Relaxed structures from a DFT study of a free-standing (100) film of 6 cation layers cut from polar orthorhombic (Pca21) Hf0.5Zr0.5O2; polar axis c, Hf and Zr in alternate planes, 1×2 cell, bare, doped with 2 Y for Hf and 1 O vacancy per 51 Å² cell

They can include metastable forms, forms that only their symmetry keeps from distorting, and reference structures, such as a clean host or a free molecule. Many lattices were held, and may come from another functional. Learned potentials proposed many of the starting structures, and made any amorphous part.

A film (10 Hf, 47 O, 2 Y and 12 Zr atoms), relaxed in r2SCAN+rVV10:
71
Lattice="5.0387 0 0 0 10.1229 0 0 0 29.3" pbc="T T F"
O 2.461 2.335 6.987
O 2.467 7.406 6.983
O 5.009 5.058 7.142
O 5.006 10.116 7.155
Zr 1.264 3.647 7.88
Zr 1.267 8.708 7.886
Hf 3.705 1.171 8.106
Hf 3.709 6.233 8.097
O 4.805 2.717 8.763
O 4.811 7.775 8.771
O 2.389 4.909 9.017
O 2.385 9.97 9.035
O 2.398 2.369 9.587
O 2.401 7.432 9.579
O 4.776 0.274 9.882
O 4.78 5.33 9.864
Zr 3.711 3.65 10.507
Zr 3.709 8.712 10.512
Hf 1.311 1.125 10.81
Hf 1.308 6.189 10.795
O 0.296 2.842 11.391
O 0.295 7.905 11.398
O 2.653 4.919 11.786
O 2.657 9.979 11.812
O 2.667 2.373 12.166
O 2.668 7.439 12.152
O 0.275 5.402 12.53
O 0.278 0.347 12.557
Zr 1.31 3.635 13.144
Zr 1.315 8.698 13.15
Hf 3.677 6.168 13.443
Hf 3.671 1.103 13.467
O 4.684 2.866 14.013
O 4.692 7.931 14.024
O 2.338 4.908 14.454
O 2.33 9.968 14.505
O 2.317 2.356 14.781
O 2.327 7.425 14.753
O 4.714 0.358 15.207
O 4.722 5.404 15.163
Zr 3.7 3.62 15.764
Zr 3.699 8.694 15.784
Hf 1.325 1.081 16.128
Hf 1.316 6.165 16.071
O 0.325 2.847 16.664
O 0.311 7.917 16.669
O 2.677 4.918 17.049
O 2.685 9.973 17.165
O 2.733 2.358 17.413
O 2.697 7.44 17.362
O 0.278 5.338 17.794
O 0.271 0.341 17.872
Zr 1.353 3.606 18.377
Zr 1.371 8.722 18.454
Hf 3.681 6.166 18.634
Hf 3.642 1.067 18.828
O 4.867 7.769 19.35
O 4.931 2.705 19.516
O 2.336 4.944 19.585
O 2.246 9.992 19.821
O 2.473 2.476 20.035
O 2.428 7.391 19.97
O 4.566 0.263 20.541
O 4.648 5.411 20.488
Zr 3.586 3.829 21.144
Y 3.866 8.544 21.127
Y 0.97 1.524 21.212
Zr 1.279 6.218 21.172
O 2.299 4.906 22.247
O 0.572 7.768 22.158
O 4.628 2.697 22.317

A film (10 Hf, 47 O, 2 Y and 12 Zr atoms), relaxed in r2SCAN+rVV10:
71
Lattice="5.0387 0 0 0 10.1229 0 0 0 29.4" pbc="T T F"
O 2.511 2.371 7.025
O 2.497 7.408 7.005
O 0.013 0.019 7.167
O 0.003 5.067 7.183
Zr 1.303 3.667 7.923
Zr 1.302 8.724 7.902
Hf 3.754 1.189 8.13
Hf 3.74 6.25 8.128
O 4.859 2.727 8.821
O 4.839 7.796 8.785
O 2.435 9.985 9.025
O 2.424 4.929 9.066
O 2.445 2.389 9.631
O 2.427 7.452 9.603
O 4.826 0.279 9.889
O 4.817 5.35 9.906
Zr 3.741 8.731 10.529
Zr 3.748 3.676 10.551
Hf 1.33 1.156 10.833
Hf 1.35 6.207 10.832
O 0.326 7.914 11.421
O 0.316 2.86 11.459
O 2.691 4.942 11.838
O 2.672 10.005 11.787
O 2.694 2.404 12.224
O 2.717 7.459 12.173
O 0.291 0.351 12.56
O 0.311 5.423 12.585
Zr 1.349 3.664 13.204
Zr 1.348 8.72 13.154
Hf 3.725 1.144 13.493
Hf 3.711 6.193 13.49
O 4.761 2.872 14.111
O 4.723 7.948 14.073
O 2.406 9.989 14.44
O 2.378 4.929 14.515
O 2.308 7.457 14.748
O 2.386 2.376 14.869
O 4.788 0.386 15.224
O 4.754 5.408 15.23
Zr 3.679 8.773 15.751
Zr 3.763 3.629 15.876
Hf 1.372 6.146 16.09
Hf 1.294 1.235 16.219
O 0.371 2.954 16.825
O 0.141 7.768 16.815
O 2.79 4.998 17.109
O 2.624 10.045 17.089
O 2.651 7.528 17.237
O 2.763 2.456 17.583
O 0.183 0.259 17.846
O 0.521 5.462 17.963
Zr 1.339 8.713 18.357
Hf 3.838 6.399 18.476
Zr 1.613 3.869 18.75
Hf 3.7 1.133 18.851
O 0.14 2.528 19.517
O 3.22 4.898 19.623
O 4.94 7.787 19.592
O 2.264 10.028 19.635
O 2.413 7.428 19.749
O 2.667 2.453 20.3
O 0.794 4.824 20.64
O 4.485 0.239 20.682
Zr 4.281 3.585 20.997
Zr 3.479 8.668 21.039
Y 1.274 1.029 21.406
Y 1.04 6.81 21.429
O 4.086 7.094 22.1
O 1.78 8.987 22.055
O 0.032 2.525 22.395

A film (10 Hf, 47 O, 2 Y and 12 Zr atoms), relaxed in r2SCAN+rVV10:
71
Lattice="5.0387 0 0 0 10.1229 0 0 0 29.4" pbc="T T F"
O 2.365 2.31 7.027
O 2.365 7.366 7.006
O 4.905 5.018 7.165
O 4.907 10.083 7.175
Zr 1.159 3.618 7.916
Zr 1.166 8.674 7.908
Hf 3.61 1.135 8.135
Hf 3.608 6.198 8.12
O 4.716 2.674 8.809
O 4.711 7.736 8.796
O 2.291 4.876 9.048
O 2.292 9.933 9.044
O 2.305 2.333 9.636
O 2.297 7.399 9.603
O 4.686 0.225 9.898
O 4.689 5.283 9.883
Zr 3.614 3.621 10.545
Zr 3.605 8.677 10.537
Hf 1.196 1.096 10.842
Hf 1.212 6.149 10.818
O 0.184 7.849 11.435
O 0.175 2.793 11.451
O 2.55 4.884 11.812
O 2.536 9.945 11.813
O 2.552 2.343 12.234
O 2.579 7.404 12.173
O 0.166 5.35 12.549
O 0.148 0.283 12.571
Zr 1.202 3.606 13.199
Zr 1.209 8.656 13.163
Hf 3.575 1.074 13.503
Hf 3.583 6.13 13.476
O 4.629 2.784 14.105
O 4.604 7.873 14.108
O 2.252 4.869 14.471
O 2.241 9.933 14.485
O 2.191 7.398 14.745
O 2.247 2.311 14.883
O 4.635 0.305 15.238
O 4.646 5.309 15.172
Zr 3.535 8.706 15.782
Zr 3.641 3.552 15.867
Hf 1.237 6.082 16.062
Hf 1.17 1.126 16.219
O 0.245 2.833 16.83
O 4.97 7.664 16.889
O 2.669 4.944 17.012
O 2.42 7.469 17.248
O 2.481 9.961 17.151
O 2.645 2.356 17.584
O 0.337 5.277 17.842
O 5.034 0.162 17.863
Hf 3.783 6.41 18.339
Zr 1.259 8.756 18.482
Zr 1.391 3.7 18.635
Hf 3.549 1.057 18.969
O 2.88 5.01 19.482
O 4.966 2.481 19.571
O 0.139 7.377 19.622
O 1.961 0.041 19.735
O 2.72 7.637 19.746
O 2.509 2.576 20.282
O 0.613 4.692 20.543
O 4.363 0.055 20.715
Zr 1.653 6.341 20.938
Zr 3.909 3.913 21.138
Y 0.936 1.377 21.248
Y 4.11 8.207 21.442
O 3.34 5.816 21.932
O 1.056 7.801 22.145
O 4.66 2.661 22.394

A film (10 Hf, 47 O, 2 Y and 12 Zr atoms), relaxed in r2SCAN+rVV10:
71
Lattice="5.0387 0 0 0 10.1229 0 0 0 29.6" pbc="T T F"
O 4.83 0.894 7.013
O 4.834 5.963 7.039
O 2.313 3.219 7.243
O 2.312 8.271 7.264
Zr 1.085 4.72 7.909
Zr 1.077 9.782 7.9
Hf 3.634 2.049 8.177
Hf 3.632 7.106 8.202
O 4.871 3.503 8.764
O 4.872 8.565 8.776
O 2.52 0.516 9.094
O 2.519 5.577 9.109
O 0.022 0.882 9.632
O 0.022 5.94 9.669
O 2.726 2.894 9.992
O 2.729 7.948 10.031
Zr 3.947 4.451 10.562
Zr 3.955 9.52 10.55
Hf 1.439 1.665 10.909
Hf 1.44 6.719 10.944
O 0.223 3.214 11.418
O 0.212 8.265 11.439
O 2.502 0.122 11.881
O 2.508 5.187 11.895
O 5.002 0.554 12.245
O 4.999 5.61 12.307
O 2.294 2.512 12.685
O 2.276 7.551 12.759
Zr 1.054 4.067 13.233
Zr 1.036 9.135 13.217
Hf 3.561 1.248 13.593
Hf 3.564 6.298 13.655
O 4.776 2.818 14.071
O 4.78 7.87 14.12
O 2.489 4.779 14.607
O 2.497 9.827 14.588
O 0.001 0.165 14.875
O 0.011 5.214 14.976
O 2.71 2.103 15.342
O 2.741 7.128 15.496
Zr 3.96 3.641 15.9
Zr 3.959 8.739 15.882
Hf 1.435 0.852 16.259
Hf 1.44 5.871 16.363
O 0.243 2.417 16.739
O 0.203 7.44 16.817
O 2.561 4.381 17.289
O 2.466 9.404 17.267
O 4.954 9.89 17.497
O 0.005 4.773 17.635
O 2.321 1.723 17.966
O 2.192 6.663 18.347
Zr 0.979 8.37 18.548
Zr 1.084 3.217 18.633
Hf 3.496 0.404 18.926
Hf 3.645 5.405 18.999
O 4.768 1.945 19.385
O 4.869 6.99 19.572
O 2.462 8.914 19.895
O 2.429 4.101 19.964
O 4.968 9.541 20.125
O 4.999 4.353 20.277
O 2.513 1.263 20.577
Y 1.124 5.973 21.098
Y 3.951 2.687 21.248
O 3.221 6.23 21.377
Zr 3.828 8.154 21.365
Zr 1.337 0.003 21.655
O 0.652 7.923 22.068
O 0.349 1.532 22.363
O 2.968 9.421 22.587

A film (10 Hf, 47 O, 2 Y and 12 Zr atoms), relaxed in r2SCAN+rVV10:
71
Lattice="5.0387 0 0 0 10.1229 0 0 0 29.3" pbc="T T F"
O 2.485 2.306 6.99
O 2.488 7.377 6.99
O 5.031 5.029 7.148
O 5.031 10.089 7.16
Zr 1.287 3.618 7.885
Zr 1.289 8.679 7.894
Hf 3.729 1.143 8.11
Hf 3.73 6.203 8.103
O 4.827 2.69 8.77
O 4.832 7.746 8.776
O 2.411 4.879 9.021
O 2.411 9.942 9.038
O 2.419 2.343 9.589
O 2.42 7.403 9.588
O 4.803 0.245 9.889
O 4.8 5.302 9.872
Zr 3.733 3.621 10.513
Zr 3.73 8.685 10.517
Hf 1.342 1.095 10.814
Hf 1.324 6.164 10.806
O 0.321 2.81 11.4
O 0.315 7.882 11.407
O 2.664 4.888 11.789
O 2.681 9.948 11.812
O 2.707 2.34 12.165
O 2.684 7.409 12.166
O 0.281 5.366 12.538
O 0.309 0.327 12.57
Zr 1.331 3.599 13.139
Zr 1.337 8.677 13.16
Hf 3.716 1.086 13.489
Hf 3.695 6.141 13.451
O 4.707 2.851 14.049
O 4.715 7.896 14.025
O 2.334 4.898 14.455
O 2.383 9.942 14.498
O 2.313 2.347 14.748
O 2.318 7.399 14.77
O 4.774 0.313 15.248
O 4.716 5.41 15.203
Zr 3.658 3.639 15.761
Zr 3.707 8.626 15.789
Hf 1.401 1.054 16.126
Hf 1.32 6.173 16.11
O 0.3 7.891 16.738
O 0.135 2.736 16.794
O 2.611 4.901 17.085
O 2.848 9.924 17.116
O 2.592 2.471 17.281
O 2.737 7.365 17.42
O 0.222 5.309 17.838
O 0.743 0.555 18.027
Zr 1.301 3.617 18.401
Y 3.836 1.252 18.535
Y 1.312 8.679 18.532
Zr 3.665 6.126 18.754
O 4.808 7.615 19.621
O 4.97 2.758 19.675
O 2.273 4.935 19.688
O 2.416 2.344 20.124
O 4.699 0.04 20.324
O 2.404 7.473 20.289
O 4.662 5.199 20.589
Hf 0.927 1.363 21.102
Zr 3.813 8.619 21.239
Zr 3.559 3.691 21.26
Hf 1.163 6.187 21.289
O 2.232 9.998 21.553
O 4.797 2.445 22.272
O 2.26 4.871 22.284
O 0.023 7.516 22.31

A film (10 Hf, 47 O, 2 Y and 12 Zr atoms), relaxed in r2SCAN+rVV10:
71
Lattice="5.0387 0 0 0 10.1229 0 0 0 29.3" pbc="T T F"
O 2.44 2.403 6.989
O 2.458 7.485 7.027
O 4.976 0.038 7.138
O 4.991 5.122 7.144
Zr 1.246 3.717 7.891
Zr 1.24 8.787 7.91
Hf 3.687 1.231 8.095
Hf 3.704 6.296 8.118
O 4.801 2.757 8.769
O 4.827 7.813 8.823
O 2.387 4.975 9.016
O 2.37 10.043 9.04
O 2.386 2.438 9.588
O 2.414 7.496 9.643
O 4.781 0.295 9.839
O 4.796 5.354 9.857
Zr 3.693 3.712 10.519
Zr 3.722 8.774 10.551
Hf 1.295 1.172 10.785
Hf 1.29 6.242 10.816
O 0.243 2.845 11.417
O 0.246 7.9 11.481
O 2.623 4.975 11.779
O 2.629 10.035 11.802
O 2.628 2.433 12.168
O 2.645 7.499 12.246
O 0.226 0.314 12.466
O 0.226 5.396 12.515
Zr 1.268 3.676 13.154
Zr 1.287 8.748 13.212
Hf 3.656 1.121 13.413
Hf 3.689 6.215 13.49
O 4.706 2.803 14.064
O 4.798 7.836 14.197
O 2.353 4.944 14.434
O 2.363 10 14.498
O 2.283 2.393 14.78
O 2.379 7.475 14.87
O 4.781 0.262 14.993
O 4.787 5.26 15.133
Zr 3.668 3.609 15.778
Zr 3.788 8.786 15.908
Hf 1.343 6.141 16.043
Hf 1.279 1.069 16.075
O 5.011 2.515 16.873
O 0.046 7.5 16.926
O 2.672 4.928 17.035
O 2.571 10.002 17.16
O 2.433 2.445 17.401
O 2.616 7.401 17.424
O 0.068 10.019 17.392
O 0.257 5.091 17.739
Y 3.898 1.265 18.468
Zr 3.832 6.237 18.497
Y 1.252 8.657 18.51
Zr 1.42 3.731 18.605
O 0.222 2.442 19.645
O 2.714 4.946 19.634
O 0.025 7.339 19.722
O 2.609 7.564 20.224
O 0.088 9.988 20.197
O 2.652 2.369 20.265
O 0.228 4.85 20.489
Hf 1.181 1.303 21.153
Hf 1.422 6.231 21.228
Zr 4.057 8.581 21.219
Zr 3.858 3.714 21.281
O 2.606 10.01 21.609
O 2.687 5.032 22.235
O 0.02 2.4 22.296
O 0.25 7.462 22.311

A film (10 Hf, 47 O, 2 Y and 12 Zr atoms), relaxed in r2SCAN+rVV10:
71
Lattice="5.0387 0 0 0 10.1229 0 0 0 29.4" pbc="T T F"
O 2.454 2.304 6.981
O 2.457 7.374 6.99
O 4.999 5.027 7.142
O 4.996 10.08 7.146
Zr 1.257 3.616 7.877
Zr 1.253 8.677 7.888
Hf 3.697 1.138 8.098
Hf 3.7 6.2 8.101
O 4.802 2.681 8.759
O 4.802 7.741 8.779
O 2.382 4.875 9.014
O 2.378 9.938 9.027
O 2.395 2.336 9.581
O 2.387 7.401 9.592
O 4.773 0.232 9.868
O 4.774 5.293 9.864
Zr 3.705 3.616 10.505
Zr 3.698 8.681 10.515
Hf 1.303 1.092 10.799
Hf 1.295 6.155 10.803
O 0.293 2.806 11.386
O 0.265 7.854 11.422
O 2.638 4.885 11.78
O 2.638 9.943 11.801
O 2.668 2.337 12.161
O 2.652 7.406 12.17
O 0.256 0.293 12.531
O 0.252 5.357 12.536
Zr 1.315 3.606 13.136
Zr 1.288 8.66 13.156
Hf 3.671 1.057 13.459
Hf 3.67 6.14 13.459
O 4.717 2.796 14.016
O 4.682 7.877 14.087
O 2.33 4.885 14.453
O 2.312 9.946 14.476
O 2.339 2.339 14.767
O 2.262 7.405 14.759
O 4.715 0.278 15.187
O 4.709 5.371 15.186
Zr 3.709 3.599 15.751
Zr 3.632 8.627 15.809
Hf 1.308 1.082 16.064
Hf 1.316 6.126 16.128
O 0.304 2.837 16.672
O 0.049 7.726 16.934
O 2.689 4.834 17.054
O 2.666 9.975 17.108
O 2.554 7.416 17.318
O 2.676 2.346 17.443
O 0.274 0.4 17.771
O 0.432 5.29 17.851
Zr 1.336 3.597 18.452
Y 1.334 8.778 18.496
Y 3.695 6.11 18.606
Zr 3.73 1.125 18.698
O 4.836 2.686 19.434
O 2.372 4.842 19.771
O 2.562 10.004 19.821
O 2.405 2.356 20.257
O 2.565 7.436 20.264
O 5.001 9.964 20.335
O 4.877 5.155 20.545
Zr 3.751 3.642 21.216
Hf 1.272 1.052 21.271
Hf 1.434 6.024 21.276
Zr 3.625 8.851 21.334
O 0.1 7.569 21.776
O 4.984 2.302 22.098
O 2.524 4.815 22.372
O 2.433 10.04 22.419

A film (10 Hf, 47 O, 2 Y and 12 Zr atoms), relaxed in r2SCAN+rVV10:
71
Lattice="5.0387 0 0 0 10.1229 0 0 0 29.5" pbc="T T F"
O 4.866 0.705 7.023
O 4.871 5.78 7.027
O 2.351 3.048 7.212
O 2.356 8.115 7.221
Zr 1.112 4.528 7.899
Zr 1.109 9.588 7.907
Hf 3.655 1.87 8.161
Hf 3.657 6.934 8.17
O 4.905 3.305 8.771
O 4.912 8.362 8.794
O 2.532 0.359 9.087
O 2.534 5.422 9.077
O 0.027 0.689 9.647
O 0.028 5.751 9.657
O 2.709 2.751 9.945
O 2.704 7.815 9.958
Zr 3.96 4.268 10.553
Zr 3.963 9.331 10.558
Hf 1.456 1.502 10.89
Hf 1.454 6.565 10.901
O 0.209 3.014 11.444
O 0.184 8.058 11.48
O 2.528 5.053 11.85
O 2.518 10.105 11.869
O 5.026 0.365 12.261
O 0.002 5.425 12.289
O 2.373 2.395 12.622
O 2.373 7.461 12.641
Zr 1.084 3.89 13.22
Zr 1.068 8.96 13.23
Hf 3.577 1.093 13.582
Hf 3.597 6.185 13.589
O 4.869 2.591 14.138
O 4.909 7.642 14.211
O 2.519 4.688 14.531
O 2.503 9.725 14.579
O 0.01 5.02 14.947
O 5.024 10.104 14.873
O 2.609 2.057 15.266
O 2.644 7.109 15.285
Zr 3.969 3.472 15.872
Zr 3.99 8.561 15.929
Hf 1.414 0.741 16.238
Hf 1.471 5.792 16.235
O 4.939 2.065 16.938
O 0.005 7.088 17.025
O 2.634 4.348 17.165
O 2.659 9.51 17.242
O 0.127 9.639 17.4
O 0.162 4.578 17.647
O 2.456 6.769 17.837
O 2.16 1.768 17.953
Y 3.965 0.861 18.586
Y 1.26 8.307 18.643
Zr 3.928 5.795 18.67
Zr 1.39 3.376 18.808
O 0.055 2.197 19.85
O 2.639 4.667 19.789
O 4.945 7.103 19.834
O 0.074 9.708 20.304
O 2.524 2.179 20.541
O 0.127 4.64 20.47
O 2.486 7.359 20.516
Hf 1.11 1.045 21.336
Zr 3.815 3.453 21.431
Hf 1.356 5.947 21.375
Zr 3.995 8.332 21.38
O 2.586 9.804 21.793
O 2.605 4.76 22.382
O 0.142 7.147 22.449
O 5.011 2.178 22.477

A film (10 Hf, 47 O, 2 Y and 12 Zr atoms), relaxed in r2SCAN+rVV10:
71
Lattice="5.0387 0 0 0 10.1229 0 0 0 29.3" pbc="T T F"
O 4.903 0.315 7.003
O 4.904 5.295 6.988
O 2.379 7.693 6.996
O 2.514 2.754 7.316
Zr 1.132 9.101 7.803
Zr 1.152 4.121 7.955
Hf 3.651 6.529 8.007
Hf 3.749 1.457 8.204
O 4.903 7.896 8.679
O 2.365 0.124 8.927
O 0.11 2.749 8.946
O 2.601 5.068 9.077
O 4.898 0.181 9.609
O 0.109 5.311 9.596
O 2.586 7.559 9.642
O 2.903 2.345 10.217
Hf 1.294 1.12 10.647
Zr 3.876 8.814 10.582
Zr 4.107 3.922 10.673
Hf 1.526 6.224 10.777
O 0.358 7.812 11.335
O 0.46 2.706 11.568
O 2.631 10.073 11.703
O 2.658 4.838 11.847
O 0.227 0.11 12.236
O 0.113 5.368 12.204
O 2.711 7.446 12.212
Zr 1.343 8.724 13.13
Y 3.719 1.099 13.414
Y 1.18 3.828 13.415
Zr 3.749 6.167 13.511
O 4.261 3.117 13.865
O 4.787 7.894 14.034
O 2.266 9.932 14.518
O 2.466 5.041 14.649
O 2.178 2.352 14.843
O 2.419 7.449 14.858
O 4.956 5.287 15.074
O 4.751 0.312 15.166
Zr 3.646 3.594 15.8
Zr 3.723 8.723 15.818
Hf 1.331 1.031 16.139
Hf 1.401 6.169 16.164
O 0.246 2.789 16.661
O 0.296 7.875 16.702
O 2.686 9.931 17.146
O 2.704 4.878 17.166
O 2.613 2.306 17.509
O 2.652 7.383 17.558
O 0.247 0.241 17.836
O 0.264 5.324 17.811
Zr 1.258 3.606 18.459
Zr 1.271 8.657 18.501
Hf 3.678 1.037 18.769
Hf 3.691 6.08 18.788
O 4.774 2.679 19.379
O 4.801 7.712 19.414
O 2.353 4.83 19.718
O 2.377 9.896 19.72
O 2.418 2.261 20.281
O 2.431 7.324 20.303
O 4.817 0.066 20.462
O 4.802 5.13 20.468
Zr 3.721 3.586 21.226
Zr 3.738 8.649 21.237
Hf 1.291 0.983 21.342
Hf 1.286 6.044 21.342
O 0.028 2.394 22.107
O 0.035 7.456 22.128
O 2.466 4.787 22.311
O 2.477 9.854 22.312

A film (10 Hf, 47 O, 2 Y and 12 Zr atoms), relaxed in r2SCAN+rVV10:
71
Lattice="5.0387 0 0 0 10.1229 0 0 0 29.4" pbc="T T F"
O 4.865 5.358 6.998
O 2.317 7.699 7.017
O 4.935 0.33 7.172
O 2.461 2.759 7.367
Zr 1.156 9.084 7.944
Zr 1.132 4.174 7.955
Hf 3.617 6.557 8.033
Hf 3.722 1.492 8.299
O 4.757 8.006 8.729
O 0.015 2.883 8.909
O 2.378 0.125 9.098
O 2.556 5.121 9.121
O 0.045 5.448 9.612
O 2.418 7.646 9.612
O 4.876 0.294 9.809
O 2.874 2.414 10.211
Zr 4.053 4.004 10.643
Zr 3.757 8.847 10.589
Hf 1.312 1.201 10.797
Hf 1.465 6.303 10.841
O 0.301 7.95 11.352
O 0.497 2.907 11.476
O 2.735 0.11 11.902
O 2.632 4.867 11.89
O 2.744 7.453 12.162
O 0.104 5.443 12.284
O 0.291 0.479 12.507
Y 1.307 8.76 13.265
Y 1.169 3.817 13.414
Zr 3.689 6.2 13.526
Zr 3.77 0.997 13.651
O 4.33 2.882 13.914
O 4.639 7.844 14.184
O 2.492 4.971 14.682
O 2.432 9.953 14.729
O 2.226 2.307 14.884
O 2.328 7.391 14.956
O 4.965 5.157 15.089
O 4.85 0.219 15.217
Zr 3.666 3.572 15.854
Zr 3.695 8.601 15.928
Hf 1.393 0.994 16.245
Hf 1.367 6.079 16.211
O 0.263 2.731 16.71
O 0.291 7.783 16.811
O 2.685 4.813 17.216
O 2.715 9.872 17.28
O 2.636 2.251 17.585
O 2.656 7.315 17.62
O 0.27 0.185 17.911
O 0.237 5.236 17.862
Zr 1.258 3.54 18.522
Zr 1.278 8.591 18.58
Hf 3.687 0.959 18.857
Hf 3.691 6.02 18.856
O 4.779 2.615 19.445
O 4.804 7.643 19.497
O 2.351 4.768 19.775
O 2.376 9.828 19.821
O 2.424 2.192 20.356
O 2.431 7.26 20.372
O 4.802 5.066 20.53
O 4.821 10.121 20.541
Zr 3.727 3.519 21.291
Zr 3.737 8.582 21.318
Hf 1.302 0.912 21.422
Hf 1.283 5.98 21.408
O 0.032 2.329 22.174
O 0.037 7.386 22.205
O 2.467 4.722 22.37
O 2.483 9.787 22.402

A film (10 Hf, 47 O, 2 Y and 12 Zr atoms), relaxed in r2SCAN+rVV10:
71
Lattice="5.0387 0 0 0 10.1229 0 0 0 29.4" pbc="T T F"
O 4.864 5.386 6.998
O 2.335 7.728 7.07
O 4.915 0.338 7.18
O 2.433 2.742 7.382
Zr 1.122 4.192 7.951
Zr 1.145 9.117 7.954
Hf 3.633 6.567 8.073
Hf 3.708 1.508 8.319
O 4.81 7.997 8.782
O 5.023 2.916 8.893
O 2.388 0.111 9.13
O 2.554 5.114 9.121
O 0.049 5.442 9.61
O 2.493 7.624 9.685
O 4.892 0.295 9.816
O 2.909 2.378 10.247
Zr 3.795 8.861 10.63
Zr 4.077 3.991 10.679
Hf 1.337 1.166 10.825
Hf 1.463 6.281 10.843
O 0.554 2.872 11.444
O 0.336 7.956 11.418
O 2.727 0.073 11.941
O 2.636 4.914 11.883
O 0.082 5.406 12.222
O 2.685 7.52 12.248
O 0.294 0.321 12.534
Zr 1.313 8.724 13.259
Y 1.162 3.779 13.42
Zr 3.7 6.164 13.544
Hf 3.724 0.984 13.656
O 4.264 2.864 13.718
O 4.74 7.921 14.106
O 2.459 4.994 14.643
O 2.342 9.858 14.628
O 2.156 2.171 14.725
O 2.382 7.408 14.901
O 4.979 5.25 14.974
O 4.737 0.309 15.257
Y 3.664 3.553 15.885
Zr 3.686 8.627 15.951
Hf 1.366 1.018 16.245
Zr 1.357 6.08 16.2
O 0.425 2.745 16.722
O 0.3 7.818 16.76
O 2.694 9.877 17.238
O 2.605 4.866 17.286
O 2.658 2.219 17.631
O 2.671 7.356 17.603
O 0.156 5.209 17.819
O 0.245 0.165 17.899
Zr 1.255 3.543 18.519
Zr 1.266 8.597 18.58
Hf 3.692 0.955 18.883
Hf 3.653 6.005 18.858
O 4.802 2.586 19.469
O 4.794 7.636 19.466
O 2.348 4.744 19.814
O 2.378 9.81 19.811
O 2.455 2.163 20.404
O 2.422 7.242 20.369
O 4.807 5.052 20.52
O 4.834 10.096 20.551
Zr 3.74 3.508 21.313
Zr 3.74 8.559 21.312
Hf 1.304 0.897 21.441
Hf 1.292 5.95 21.416
O 0.046 2.316 22.199
O 0.035 7.362 22.194
O 2.483 4.712 22.396
O 2.487 9.757 22.402

A film (10 Hf, 47 O, 2 Y and 12 Zr atoms), relaxed in r2SCAN+rVV10:
71
Lattice="5.0387 0 0 0 10.1229 0 0 0 29.5" pbc="T T F"
O 4.919 5.651 7.011
O 4.795 0.344 7.119
O 2.275 2.733 7.177
O 2.374 7.933 7.343
Zr 1.087 4.285 7.85
Zr 1.049 9.302 8.067
Hf 3.583 1.611 8.168
Hf 3.687 6.701 8.215
O 4.828 3.069 8.703
O 2.607 5.135 8.862
O 4.948 8.049 9.118
O 2.473 0.121 9.188
O 0.061 5.484 9.61
O 4.992 0.448 9.718
O 2.621 2.523 9.91
O 2.586 7.598 10.097
Zr 3.866 4.053 10.473
Zr 3.81 9.184 10.692
Hf 1.348 1.33 10.932
Hf 1.168 6.528 10.981
O 0.146 2.851 11.422
O 2.435 5.021 11.655
O 4.717 7.722 11.855
O 2.353 9.932 11.967
O 4.937 5.167 12.128
O 4.852 0.281 12.308
O 2.346 2.344 12.578
O 1.898 7.11 12.982
Zr 1.103 3.865 13.172
Hf 3.679 6.227 13.289
Y 0.915 8.942 13.52
Zr 3.531 1.135 13.654
O 4.824 2.666 14.107
O 2.571 4.874 14.39
O 4.14 7.696 14.575
O 0.002 5.131 14.717
O 2.465 9.888 14.846
O 4.971 0.235 15.148
O 2.555 2.313 15.261
Zr 3.921 3.737 15.779
Y 1.475 6.108 16.004
Zr 3.967 8.91 16.227
Hf 1.423 1.061 16.364
O 0.723 8.048 16.598
O 0.195 2.647 16.856
O 2.736 4.727 17.173
O 2.68 9.947 17.424
O 2.93 7.355 17.522
O 0.202 5.215 17.594
O 0.13 0.008 17.882
O 2.449 2.163 17.998
Zr 1.19 3.631 18.546
Zr 1.423 8.526 18.561
Hf 3.753 5.94 18.766
Hf 3.704 0.948 19.026
O 4.943 7.535 19.387
O 4.942 2.47 19.586
O 2.511 4.646 19.757
O 2.399 9.748 19.916
O 5.021 4.914 20.32
O 2.543 7.168 20.256
O 2.688 2.006 20.736
O 4.887 10.028 20.657
Hf 1.433 5.876 21.318
Zr 3.826 8.459 21.319
Zr 3.942 3.429 21.368
Hf 1.409 0.761 21.579
O 0.131 7.212 22.122
O 0.222 2.27 22.313
O 2.676 4.74 22.34
O 2.561 9.536 22.489
